Relaxed structures: P63/mmc Cd(10-11) on F-43m AlSb(110)

3 cells of Cd(10-11) on 2 of AlSb(110), with [01-1-1] along [1-1-2]; the film is strained by +0.7% and −2.5% in the plane and +1.6% along its normal. The learned potential PET-MAD placed the film on the substrate, for up to three pairs of terminations. DFT then relaxed up to 6 Å on each side of the interface, with the rest of the substrate held and the rest of the film rigid, and the same atoms of each slab alone.

The interface (Al22Cd30Sb22), relaxed in r2SCAN+rVV10:
74
Lattice="4.3594 6.1652 0 -4.3594 6.1652 0 0 0 48" pbc="T T F"
Sb -2.184 7.9 6.877
Sb 2.175 7.9 6.877
Al -0.007 0.486 7.687
Al -0.007 6.652 7.687
Al -2.177 9.221 9.205
Al 2.182 9.221 9.205
Sb 0.002 4.606 9.344
Sb 0.002 10.772 9.344
Al -0.001 0.02 11.503
Al -0.001 6.186 11.503
Sb -2.178 7.736 11.458
Sb 2.181 7.736 11.458
Al -2.18 3.083 13.66
Al 2.18 3.083 13.66
Sb 0 4.624 13.66
Sb 0 10.789 13.66
Al 0 0 15.84
Al 0 6.165 15.84
Sb -2.18 7.707 15.84
Sb 2.18 7.707 15.84
Al -2.18 3.083 18.02
Al 2.18 3.083 18.02
Sb 0 4.624 18.02
Sb 0 10.789 18.02
Al 0 0 20.2
Al 0 6.165 20.2
Sb -2.18 7.707 20.2
Sb 2.18 7.707 20.2
Al -2.18 3.083 22.379
Al 2.18 3.083 22.379
Sb 0 4.624 22.379
Sb 0 10.789 22.379
Al -4.353 6.158 24.548
Al -0.005 6.161 24.547
Sb 2.182 7.683 24.531
Sb -2.18 7.702 24.561
Al -2.174 3.076 26.671
Sb -0.006 4.597 26.697
Al -2.183 9.242 26.736
Sb 0.008 10.751 26.694
Sb 2.187 7.666 28.802
Al 0.009 6.132 28.865
Sb -2.18 7.732 28.943
Al 0 12.287 28.858
Cd 2.225 5.043 30.932
Cd -0.67 4.91 31.193
Cd 0.762 11.073 31.183
Cd 2.228 8.539 31.498
Cd 0.786 2.305 31.591
Cd -0.687 8.455 31.602
Cd -2.134 6.449 33.426
Cd 0.779 6.513 33.407
Cd 3.676 6.521 33.399
Cd 2.229 3.745 33.898
Cd -0.672 3.655 34.013
Cd 0.769 9.825 34.012
Cd 0.775 1.567 35.883
Cd -0.679 7.739 35.881
Cd 2.228 7.672 35.907
Cd -2.138 4.839 36.402
Cd 0.768 4.839 36.402
Cd -0.685 11.004 36.402
Cd -0.679 2.661 38.373
Cd -2.132 8.826 38.373
Cd 0.775 8.826 38.373
Cd -3.585 5.95 38.853
Cd -0.679 5.95 38.853
Cd 2.228 5.95 38.853
Cd -2.133 3.93 40.855
Cd 0.773 3.93 40.855
Cd -0.68 10.095 40.855
Cd -0.666 1.139 41.295
Cd -2.119 7.304 41.295
Cd 0.787 7.304 41.295

The strained slab of P63/mmc Cd(10-11) alone (Cd30), relaxed in r2SCAN+rVV10:
30
Lattice="4.3594 6.1652 0 -4.3594 6.1652 0 0 0 24" pbc="T T F"
Cd -0.657 4.975 6.618
Cd 2.25 4.98 6.618
Cd 0.797 11.136 6.618
Cd 0.796 2.467 7.418
Cd -0.657 8.627 7.416
Cd 2.249 8.619 7.412
Cd -2.112 6.434 8.933
Cd 0.795 6.431 8.944
Cd 3.702 6.433 8.94
Cd -0.662 3.788 9.793
Cd 2.246 3.786 9.796
Cd 0.793 9.955 9.791
Cd 0.793 1.479 11.614
Cd -0.66 7.646 11.613
Cd 2.247 7.649 11.613
Cd -2.119 4.845 12.233
Cd 0.788 4.845 12.233
Cd -0.665 11.011 12.233
Cd -0.659 2.668 14.204
Cd -2.112 8.833 14.204
Cd 0.794 8.833 14.204
Cd -3.566 5.957 14.684
Cd -0.659 5.957 14.684
Cd 2.247 5.957 14.684
Cd -2.114 3.936 16.686
Cd 0.793 3.936 16.686
Cd -0.66 10.101 16.686
Cd -0.647 1.145 17.126
Cd -2.1 7.311 17.126
Cd 0.807 7.311 17.126

The interface (Al22Cd30Sb22), relaxed in r2SCAN+rVV10:
74
Lattice="4.3594 6.1652 0 -4.3594 6.1652 0 0 0 48" pbc="T T F"
Sb -2.184 7.9 6.64
Sb 2.175 7.9 6.64
Al -0.007 0.486 7.45
Al -0.007 6.652 7.45
Al -2.177 9.221 8.968
Al 2.182 9.221 8.968
Sb 0.002 4.606 9.107
Sb 0.002 10.772 9.107
Sb -2.178 7.736 11.221
Sb 2.181 7.736 11.221
Al -0.001 0.02 11.266
Al -0.001 6.186 11.266
Al -2.18 3.083 13.423
Al 2.18 3.083 13.423
Sb 0 4.624 13.423
Sb 0 10.789 13.423
Al 0 0 15.603
Al 0 6.165 15.603
Sb -2.18 7.707 15.603
Sb 2.18 7.707 15.603
Al -2.18 3.083 17.783
Al 2.18 3.083 17.783
Sb 0 4.624 17.783
Sb 0 10.789 17.783
Al 0 0 19.962
Al 0 6.165 19.962
Sb -2.18 7.707 19.962
Sb 2.18 7.707 19.962
Al -2.18 3.083 22.142
Al 2.18 3.083 22.142
Sb 0 4.624 22.142
Sb 0 10.789 22.142
Al 0.003 6.158 24.333
Sb -2.179 7.688 24.278
Sb 2.18 7.702 24.301
Al -0.002 12.324 24.333
Al -2.178 9.239 26.418
Al -2.18 3.085 26.453
Sb 0.011 4.626 26.532
Sb -0.01 10.794 26.533
Sb -2.176 7.659 28.529
Sb 2.18 7.77 28.661
Al 0.007 6.149 28.782
Al -0.003 12.318 28.784
Cd 2.195 3.573 30.413
Cd -0.712 3.754 30.385
Cd 0.744 9.913 30.383
Cd 0.757 5.939 31.718
Cd 3.635 5.932 31.716
Cd -2.164 5.957 31.811
Cd 0.704 2.342 32.625
Cd -0.673 8.511 32.627
Cd 2.196 8.574 32.685
Cd -0.703 4.913 34.325
Cd 2.195 4.852 34.257
Cd 0.734 11.08 34.326
Cd -0.707 1.541 35.109
Cd 0.738 7.705 35.108
Cd -2.164 7.763 35.09
Cd -2.165 3.76 36.891
Cd 0.742 3.76 36.891
Cd -0.712 9.925 36.891
Cd -3.617 6.64 37.437
Cd -0.711 6.64 37.437
Cd 2.195 6.64 37.437
Cd -0.709 2.615 39.276
Cd -2.162 8.78 39.276
Cd 0.744 8.78 39.276
Cd -2.161 5.191 39.846
Cd 0.745 5.191 39.846
Cd 3.652 5.191 39.846
Cd 0.753 1.121 41.437
Cd -0.7 7.286 41.437
Cd 2.206 7.286 41.437

The strained slab of P63/mmc Cd(10-11) alone (Cd30), relaxed in r2SCAN+rVV10:
30
Lattice="4.3594 6.1652 0 -4.3594 6.1652 0 0 0 24" pbc="T T F"
Cd -0.707 4.256 6.506
Cd 2.201 4.251 6.505
Cd 0.749 10.421 6.508
Cd -2.16 6.322 8.039
Cd 0.745 6.316 8.026
Cd 3.655 6.32 8.021
Cd 0.747 2.696 8.614
Cd 2.2 8.84 8.591
Cd -0.708 8.858 8.61
Cd -0.709 4.799 10.387
Cd 2.199 4.826 10.403
Cd 0.745 10.961 10.382
Cd -0.711 1.499 11.114
Cd -2.165 7.642 11.11
Cd 0.741 7.67 11.116
Cd -2.167 3.769 12.94
Cd 0.739 3.769 12.94
Cd -0.714 9.934 12.94
Cd -3.619 6.649 13.486
Cd -0.713 6.649 13.486
Cd 2.193 6.649 13.486
Cd -0.711 2.624 15.325
Cd -2.164 8.789 15.325
Cd 0.742 8.789 15.325
Cd -2.163 5.201 15.896
Cd 0.743 5.201 15.896
Cd 3.65 5.201 15.896
Cd 0.751 1.13 17.486
Cd -0.702 7.295 17.486
Cd 2.204 7.295 17.486
